Relaxed surfaces of Zr2Sb4Ca5 (P-4m2)

Miller indices refer to the conventional cell with roughly a = 4.5 Å, c = 16.1 Å. A slab's termination, or an adsorbate's site, needn't be the most stable one. Unless it was free, the lattice is the bulk crystal's, which may come from another functional.

A (001) slab (5 Ca, 4 Sb and 2 Zr atoms), relaxed in r2SCAN with the first 4 atoms held:
11
Lattice="4.4213 0 0 0 4.4213 0 0 0 29.3251" pbc="T T F"
Sb 0 2.211 12.502
Ca 2.211 0 13.245
Ca 0 2.211 15.751
Sb 2.211 0 16.519
Ca 0 2.211 7.592
Sb 2.211 0 8.224
Zr 0 0 10.374
Zr 2.211 2.211 10.373
Ca 0 0 18.781
Sb 0 2.211 21.079
Ca 2.211 0 21.758
